Relaxed structures: amorphous Si52P26La12Ca10 oxide

A learned potential made each cell by melting and quenching, and DFT then relaxed it at 0 K.

A cell of the glass, with its volume free (Ca4La4O64P8Si17), relaxed in r2SCAN+rVV10:
97
Lattice="11.1503 0 0 0 11.1503 0 0 0 11.1503" pbc="T T T"
O 8.026 7.882 0.099
O 2.365 3.413 0.297
O 4.394 1.726 0.387
Si 1.274 4.576 0.45
Si 9.18 8.981 0.375
O 5.585 9.129 0.382
Si 1.898 10.519 0.421
La 6.414 2.635 0.66
Si 7.386 6.651 0.918
O 1.884 0.896 1.018
Si 3.028 2.113 1.054
O 10.388 2.816 1.362
O 1.273 9.583 1.57
O 8.511 5.953 1.847
O 6.182 7.226 1.862
P 5.55 8.691 1.882
O 9.591 9.068 1.912
O 7.803 1.306 1.997
O 0.775 4.711 1.975
La 0.284 7.598 2.46
O 4.172 8.604 2.451
O 3.259 2.477 2.629
O 5.977 3.975 2.662
O 6.505 9.566 2.662
Si 10.711 3.687 2.759
Ca 0.598 0.209 3.082
P 8.522 1.604 3.269
O 9.111 2.993 3.395
O 10.263 5.088 3.511
Si 8.877 5.905 3.461
O 9.529 0.52 3.606
O 0.494 2.623 3.618
O 2.729 0.229 3.921
O 9.292 7.372 3.928
Si 3.347 1.693 4.041
La 8.446 9.528 4.011
Si 6.225 4.631 4.069
O 7.714 5.231 4.289
O 11.089 9.49 4.26
O 7.403 1.376 4.431
O 4.932 1.447 4.52
O 1.546 7.69 4.454
Ca 3.556 9.321 4.482
O 5.313 5.873 4.632
O 2.586 2.654 5.133
Si 0.956 2.607 5.207
P 6.194 1.918 5.282
O 6.19 3.445 5.289
P 0.8 8.74 5.32
O 5.558 8.516 5.484
O 0.161 3.915 5.823
Si 5.599 6.946 5.827
O 0.479 1.316 6.001
O 1.788 9.578 6.063
O 8.911 2.893 6.303
O 10.926 8.048 6.276
O 8.679 9.546 6.36
O 6.304 1.27 6.626
O 7.025 6.581 6.559
P 10.029 3.79 6.739
O 9.509 5.28 6.684
O 4.337 6.709 6.888
Si 9.714 8.694 7.215
Ca 6.228 9.94 7.336
O 4.23 4.195 7.383
Si 8.316 6.125 7.417
P 4.174 5.544 7.92
O 9.064 7.431 7.982
O 10.52 3.334 8.098
La 0.109 0.959 8.226
O 10.613 9.516 8.346
Ca 7.734 2.477 8.364
O 7.804 5.169 8.615
O 9.041 0.61 8.722
O 2.858 5.865 8.706
O 4.808 9.494 8.888
O 5.292 5.93 8.968
O 7.646 9.715 8.985
O 1.391 7.9 9.269
O 6.141 3.481 9.619
Si 6.49 5.012 9.57
Si 0.293 8.995 9.649
P 8.093 10.968 9.669
Si 2.469 6.885 9.917
O 7.033 0.81 10.08
O 0.941 10.394 10.193
O 11 1.829 10.354
Si 4.402 9.168 10.359
O 3.708 7.675 10.521
O 8.806 3.136 10.584
O 11.077 4.304 10.687
O 10.5 8.335 10.778
O 8.92 10.482 10.937
P 10.247 2.98 10.954
O 3.347 10.205 11.02
O 6.79 5.538 11.073
O 1.791 6.05 11.143

A cell of the glass, with its volume free (Ca3La3O64P9Si17), relaxed in r2SCAN+rVV10:
96
Lattice="11.0608 0 0 0 11.0608 0 0 0 11.0608" pbc="T T T"
O 10.554 1.729 0.062
O 6.203 6.866 0.084
O 8 8.786 0.327
P 8.7 10.233 0.297
O 7.448 0.068 0.399
Si 6.39 8.407 0.408
O 7.358 4.623 0.534
O 10.847 8.103 0.489
Si 3.642 3.888 0.696
O 1.894 0.62 1.182
O 6.203 2.109 1.213
O 2.337 4.618 1.214
P 8.685 5.194 1.162
O 9.531 10.342 1.548
Ca 0.528 3.062 1.815
O 9.331 3.97 1.784
O 3.576 9.673 1.791
O 5.988 8.705 1.944
O 4.375 3.535 2.142
O 8.404 6.3 2.121
Si 2.905 0.033 2.263
Ca 9.467 8.241 2.387
Si 5.25 2.191 2.548
Si 4.5 8.629 2.621
O 4.184 0.968 2.666
O 3.891 7.176 2.665
O 0.568 5.077 3.064
La 2.969 5.32 3.461
O 1.958 10.605 3.501
O 10.485 2.099 3.596
O 6.181 2.423 3.802
O 2.244 2.778 3.787
O 10.698 7.284 3.849
La 8.239 3.442 3.986
O 6.793 5.333 4.154
P 10.903 5.839 4.165
O 4.747 9.236 4.165
O 9.743 5.094 4.77
P 10.578 1.664 5.039
O 6.388 7.619 5.119
Si 1.576 10.602 5.054
O 0.034 0.21 5.181
P 2.191 2.325 5.2
P 6.053 6.031 5.235
O 1.022 5.838 5.309
O 4.577 5.811 5.261
O 2.522 0.865 5.549
P 5.409 8.817 5.501
O 9.31 1.966 5.751
O 0.724 2.535 5.757
O 1.805 9.353 5.92
O 6.337 10.025 5.872
O 3.208 3.13 6.046
O 5.283 1.357 6.443
O 6.727 5.671 6.61
O 4.495 8.42 6.575
Si 0.588 6.195 6.846
O 10.708 7.506 6.852
Si 6.157 0.112 7.056
Si 4.35 2.493 7.088
O 9.127 9.316 7.505
O 7.552 0.743 7.581
O 7.77 3.416 7.604
O 5.176 3.771 7.565
O 10.998 4.946 7.671
Si 6.592 4.521 7.751
O 1.868 6.334 7.831
Ca 2.572 8.587 7.795
P 10.204 8.483 8.018
O 5.301 10.479 8.207
O 3.535 1.83 8.314
Si 8.105 2.026 8.392
O 0.431 9.112 8.616
O 9.725 2.007 8.724
O 2.323 4.064 8.9
Si 1.027 5.054 8.929
O 6.648 5.261 9.157
O 9.742 7.455 9.153
O 1.118 1.694 9.258
Si 2.564 2.548 9.376
O 3.074 10.026 9.622
Si 4.637 10.352 9.691
O 7.276 2.103 9.804
P 10.807 2.345 9.791
O 0.031 3.828 9.891
O 0.826 6.161 10.105
O 9.47 10.432 10.103
O 5.494 9.172 10.403
O 5.094 0.659 10.451
Si 10.53 6.94 10.504
Si 6.206 5.35 10.695
La 0.771 10.261 10.769
O 3.195 2.594 10.853
O 4.768 4.673 10.887
Si 6.49 1.273 10.955
O 9.497 5.756 11.029

A cell of the glass, with its volume free (Ca3La5O67P9Si17), relaxed in r2SCAN+rVV10:
101
Lattice="11.3574 0 0 0 11.3574 0 0 0 11.3574" pbc="T T T"
O 9.167 2.279 0.075
O 2.029 0.495 0.327
O 5.542 4.059 0.422
O 8.771 8.209 0.352
P 8.887 3.604 0.738
Ca 3.102 6.983 0.695
O 1.951 4.887 0.795
Si 1.514 10.397 0.889
O 7.717 10.474 0.912
O 2.65 9.312 1.128
O 10.017 4.25 1.486
O 7.622 3.38 1.734
P 6.278 4.258 1.704
O 6.573 5.678 2.081
O 0.829 10.69 2.382
Si 8.064 10.351 2.484
O 9.622 10.539 2.623
O 3.845 7.329 2.674
O 10.701 1.575 2.852
O 5.467 3.561 2.883
O 7.787 8.84 3.114
Si 10.903 0.049 3.17
O 0.667 6.096 3.21
O 7.09 0.008 3.253
La 0.132 3.658 3.416
Ca 2.75 9.157 3.356
O 10.3 7.806 3.476
La 5.573 7.17 3.775
Si 8.879 8.162 4.129
P 0.226 7.146 4.169
Si 6.034 3.435 4.413
O 9.465 4.397 4.379
O 1.168 8.232 4.543
O 4.721 9.387 4.528
O 1.403 1.661 4.554
O 7.129 2.286 4.553
O 8.142 6.825 4.623
Si 7.089 0.695 4.716
O 6.756 4.823 4.775
O 10.828 10.966 4.775
Si 8.328 5.238 5.025
O 3.051 11.282 5.156
O 4.809 3.148 5.397
O 9.064 9.087 5.443
O 5.696 0.342 5.479
O 8.388 0.285 5.542
O 1.189 4.396 5.455
O 10.992 6.547 5.539
Si 4.521 10.59 5.515
P 2.043 1.016 5.701
O 4.3 6.419 5.654
Si 9.632 10.622 5.822
Si 0.412 5.337 6.423
O 2.859 1.973 6.596
O 1.129 0.329 6.726
O 8.408 5.357 6.666
Si 4.03 3.049 6.791
P 4.299 5.85 7.024
O 3.425 4.522 7.11
O 4.308 10.202 7.107
O 10.631 4.417 7.208
O 6.723 9.583 7.432
O 9.787 10.503 7.398
O 5.637 5.485 7.59
O 1.059 6.182 7.66
P 9.257 4.724 7.827
O 3.531 6.812 7.997
La 8.804 8.325 8.049
O 4.872 2.532 8.065
P 5.476 10.023 8.115
O 8.604 3.463 8.324
Si 0.917 0.154 8.367
O 0.984 9.903 8.588
O 5.651 0.042 8.806
O 9.28 5.853 8.824
Si 2.146 6.46 8.8
O 2.281 0.753 9.039
O 11.065 0.977 8.981
O 4.943 9.026 9.154
Si 5.334 1.583 9.333
O 7.037 7.279 9.271
La 8.9 1.137 9.407
O 10.577 8.09 9.516
La 6.475 4.775 9.698
O 2.499 5.156 9.734
O 6.711 2.197 9.803
O 1.763 7.685 9.82
Si 0.574 8.883 9.772
O 8.226 9.97 9.925
Si 5.764 7.865 10.051
O 0.141 4.715 10.366
Si 2.57 1.419 10.481
O 4.19 1.565 10.471
O 1.892 2.899 10.597
O 4.84 6.706 10.585
P 1.538 4.41 10.791
Ca 9.961 6.297 11.011
O 8.342 4.657 11.105
P 7.863 9.291 11.246
O 0.474 9.735 11.161
O 6.368 8.815 11.26

A cell of the glass, with its volume free (Ca3La4O65P8Si18), relaxed in r2SCAN+rVV10:
98
Lattice="11.1865 0 0 0 11.1865 0 0 0 11.1865" pbc="T T T"
O 7.962 3.844 0.068
O 3.288 7.581 0.062
O 6.106 6.562 0.17
O 1.692 3.79 0.272
La 8.301 7.315 0.373
O 1.029 10.795 0.636
O 8.829 11.039 0.721
O 6.143 0.211 1.218
O 4.012 2.718 1.219
La 4.743 9.008 1.305
Si 2.518 3.192 1.514
P 8.021 3.651 1.556
O 7.126 9.064 1.624
Si 7.481 10.622 1.653
Si 1.921 0.172 1.87
Ca 10.385 1.332 1.864
O 6.894 2.675 1.935
O 1.683 1.811 1.962
O 3.433 10.931 2.017
O 9.351 3.198 2.122
O 7.662 5.069 2.247
O 9.513 7.671 2.366
O 2.183 4.283 2.66
O 0.193 6.124 2.944
O 3.34 7.845 2.86
La 5.07 1.631 3.065
O 8.174 11.143 3.084
O 0.94 10.972 3.154
P 10.193 7.002 3.511
Si 1.299 5.153 3.645
O 4.664 3.785 3.779
Si 7.703 5.406 3.848
O 5.955 10.579 4.063
O 9.216 5.939 4.159
O 6.604 6.492 4.285
P 3.03 7.507 4.271
O 10.934 1.631 4.537
O 2.314 6.139 4.465
P 7.383 10.882 4.457
Si 0.967 0.513 4.596
O 10.66 7.876 4.621
O 7.588 4.034 4.718
O 0.508 4.192 4.662
O 2.379 1.317 4.889
O 2.098 8.553 4.901
O 7.401 1.139 5.09
O 4.281 7.423 5.13
O 8.141 9.926 5.296
Si 4.624 3.847 5.355
Si 11.047 2.994 5.499
Si 5.676 6.685 5.653
O 5.248 2.356 5.771
O 0.76 10.59 5.754
O 3.122 3.664 5.999
O 5.246 5.154 6.07
O 9.695 3.457 6.18
Si 8.153 3.887 6.235
Si 2.445 2.248 6.264
Ca 9.836 8.992 6.311
Si 1.884 9.449 6.279
Si 6.505 1.57 6.466
O 0.89 2.505 6.663
O 7.888 5.395 6.821
O 6.205 7.635 6.769
O 3.249 9.905 6.844
O 7.383 2.791 7.115
O 0.828 8.659 7.286
O 6.179 0.351 7.36
O 3.166 1.353 7.414
Ca 5.324 9.54 7.586
O 8.884 7.58 7.687
P 8.337 6.254 8.036
O 9.429 5.339 8.614
O 2.704 7.999 8.833
P 2.897 1.248 8.932
Si 1.085 8.2 8.852
O 0.435 6.749 9.03
O 1.777 0.194 9.131
O 7.225 6.322 9.102
O 2.284 2.635 9.244
O 4.549 6.546 9.251
O 0.151 4.125 9.481
O 4.127 0.962 9.701
Si 10.677 5.591 9.675
O 7.754 0.694 9.82
O 5.615 4.244 9.788
O 10.125 11.076 9.774
P 3.835 7.784 9.864
O 4.778 8.987 9.867
O 0.62 9.342 9.862
Si 5.845 5.795 9.968
O 8.3 9.377 10.112
Si 1.014 3.021 10.226
Si 0.556 11.016 10.241
P 8.687 10.814 10.286
O 0.322 1.626 10.654
La 6.046 2.245 10.677
O 10.116 6.051 11.067

A cell of the glass, with its volume free (Ca4La3O65P9Si17), relaxed in r2SCAN+rVV10:
98
Lattice="11.1162 0 0 0 11.1162 0 0 0 11.1162" pbc="T T T"
O 9.295 5.583 0.134
Si 9.669 3.996 0.172
O 5.806 10.808 0.196
O 0.083 3.663 0.307
O 6.646 5.842 0.331
O 2.044 7.574 0.265
P 4.459 9.899 0.266
O 8.123 7.948 0.512
La 1.65 1.137 0.667
O 4.568 2.186 0.843
La 1.766 5.227 1.03
O 4.105 5.276 1.059
O 7.781 1.235 1.198
O 9.768 9.624 1.246
Si 6.645 0.063 1.51
O 8.943 3.458 1.577
O 4.402 9.294 1.628
P 8.531 8.847 1.662
O 1.284 10.052 1.821
O 10.741 0.88 1.993
O 7.405 9.839 2.005
P 7.953 2.463 2.177
O 6.577 3.195 2.157
Si 10.916 10.423 2.242
Si 5.221 2.287 2.34
O 1.862 3.121 2.392
O 0.029 5.546 2.497
O 5.752 0.775 2.664
O 2.978 0.872 2.898
O 8.73 8.058 2.948
Ca 10.759 2.951 3.127
O 8.42 2.101 3.525
Si 2.78 2.353 3.464
O 4.335 2.997 3.479
O 10.592 9.73 3.683
La 2.808 9.73 3.813
Si 11.057 5.741 4.092
Si 9.684 8.523 4.271
O 1.542 5.898 4.536
O 10.437 7.173 4.61
O 10.289 4.515 4.751
O 10.874 1.794 5.029
O 2.31 2.546 5.003
O 4.504 8.923 5.112
O 6.802 4.51 5.163
O 1.829 11.103 5.436
O 6.208 6.953 5.548
O 8.803 9.088 5.469
Si 1.171 1.432 5.616
Ca 8.783 3.007 5.667
Si 2.05 6.743 5.83
O 1.774 8.304 5.787
Ca 4.503 3.89 5.88
O 3.673 6.462 5.9
Si 4.815 7.685 6.041
P 6.697 5.598 6.213
O 7.559 1.037 6.327
O 8.113 6.034 6.701
Si 9.29 9.463 7.002
O 4.46 2.088 7.123
O 1.397 5.942 7.107
O 10.512 10.416 7.145
O 1.274 1.77 7.247
O 5.694 5.239 7.267
Ca 1.495 9.88 7.473
P 7.332 0.364 7.617
O 4.952 8.064 7.649
O 7.863 3.559 7.665
O 9.518 8.011 7.7
O 7.888 10.047 7.719
O 5.81 0.113 7.97
O 10.091 2.348 7.992
Si 8.909 6.574 7.994
P 4.477 0.97 8.098
O 3.365 0.013 8.184
Si 0.59 5.368 8.342
O 10.115 5.527 8.28
P 0.455 2.296 8.42
O 0.908 3.786 8.582
Si 8.583 2.657 8.685
O 7.894 1.147 8.854
O 2.736 7.951 8.944
Si 4.367 7.808 9.115
O 7.939 6.689 9.295
O 0.672 1.457 9.621
O 4.77 1.647 9.563
O 0.504 8.661 9.554
O 1.138 6.142 9.689
O 4.675 6.374 9.763
P 1.542 7.704 9.979
O 8.839 3.188 10.18
O 4.844 8.903 10.227
O 5.329 3.915 10.295
P 4.329 2.777 10.52
O 2.885 3.124 10.462
Si 8.001 6.463 10.878
Si 5.138 5.443 11.002
O 3.31 10.762 10.97

A cell of the glass, with its volume free (Ca3La5O67P9Si17), relaxed in r2SCAN+rVV10:
101
Lattice="11.2154 0 0 0 11.2154 0 0 0 11.2154" pbc="T T T"
Si 4.606 0.158 0.133
O 1.568 9.557 0.126
O 0.592 4.249 0.157
O 9.487 6.43 0.272
O 6.172 0.332 0.477
P 5.542 7.819 0.502
O 8.805 0.123 0.573
Si 2.016 4.341 0.867
La 5.89 4.474 0.924
O 10.512 8.781 0.949
O 6.398 6.777 1.224
O 9.515 3.48 1.291
O 3.769 0.148 1.512
Si 7.446 0.346 1.453
Si 9.807 7.323 1.524
O 5.233 8.901 1.507
O 2.2 2.964 1.682
O 2.312 5.591 1.848
O 7.631 1.801 2.168
O 11.031 6.656 2.428
O 4.713 3.232 2.549
Si 8.466 3.156 2.485
O 8.751 7.927 2.585
O 7.441 10.416 2.577
O 7.361 4.3 2.743
O 0.431 11.11 2.738
Si 3.189 2.914 2.96
Si 3.66 0.117 3.072
Ca 9.539 10.151 3.196
Si 2.929 5.697 3.358
O 4.48 6.101 3.432
La 6.593 8.346 3.385
O 2.679 10.078 3.509
O 2.994 1.468 3.65
O 0.519 8.849 3.68
P 1.153 10.27 3.707
O 9.392 2.955 3.836
Si 0.416 7.198 3.803
O 5.11 11.104 3.812
O 2.819 4.153 3.984
O 1.897 6.68 4.135
La 5.527 4.369 4.715
O 9.252 0.629 4.809
O 10.546 6.973 4.992
O 5.561 2.046 5.115
P 9.646 2.049 5.074
O 0.967 10.779 5.146
P 5.416 0.56 5.234
O 9.106 9.037 5.354
O 5.691 8.009 5.586
O 10.939 2.357 5.725
O 7.606 4.875 5.712
O 3.981 0.288 5.879
O 6.499 11.028 5.907
P 9.98 7.998 6.039
O 8.496 2.542 6.186
O 3.953 5.122 6.505
O 0.077 8.724 6.541
P 8.339 4.064 6.732
Si 0.57 10.277 6.669
O 1.45 5.855 6.884
O 3.395 7.5 6.994
Si 4.942 8.149 6.951
P 2.888 5.994 7.12
O 9.68 4.486 7.211
O 9.375 7.281 7.179
Si 3.499 10.792 7.239
Ca 8.424 10.796 7.189
O 2.055 10.067 7.33
O 10.784 0.022 7.378
O 4.548 9.625 7.566
Ca 10.537 2.3 8.048
O 7.396 3.858 7.951
O 3.343 0.715 8.33
O 5.609 7.521 8.33
O 7.572 9.116 8.469
O 5.587 2.156 8.554
O 3.16 3.215 8.809
O 3.053 5.892 8.764
O 8.973 0.892 9.122
Si 4.075 1.891 9.096
P 6.931 7.942 9.111
Si 6.46 3.396 9.182
La 9.971 6.144 9.227
O 7.685 6.67 9.321
Si 3.69 4.589 9.478
O 5.309 4.596 9.455
La 2.934 8.529 9.704
O 9.935 3.868 9.753
O 0.288 8.062 9.896
O 10.654 10.387 10.281
O 4.217 10.186 10.366
Si 9.694 0.517 10.488
O 6.426 8.451 10.545
O 7.085 3.238 10.621
O 4.151 1.6 10.674
O 10.741 1.734 10.916
P 0.162 9.189 10.939
O 3.258 4.536 11.029
O 4.332 7.185 11.051
Si 10.43 3.336 11.176
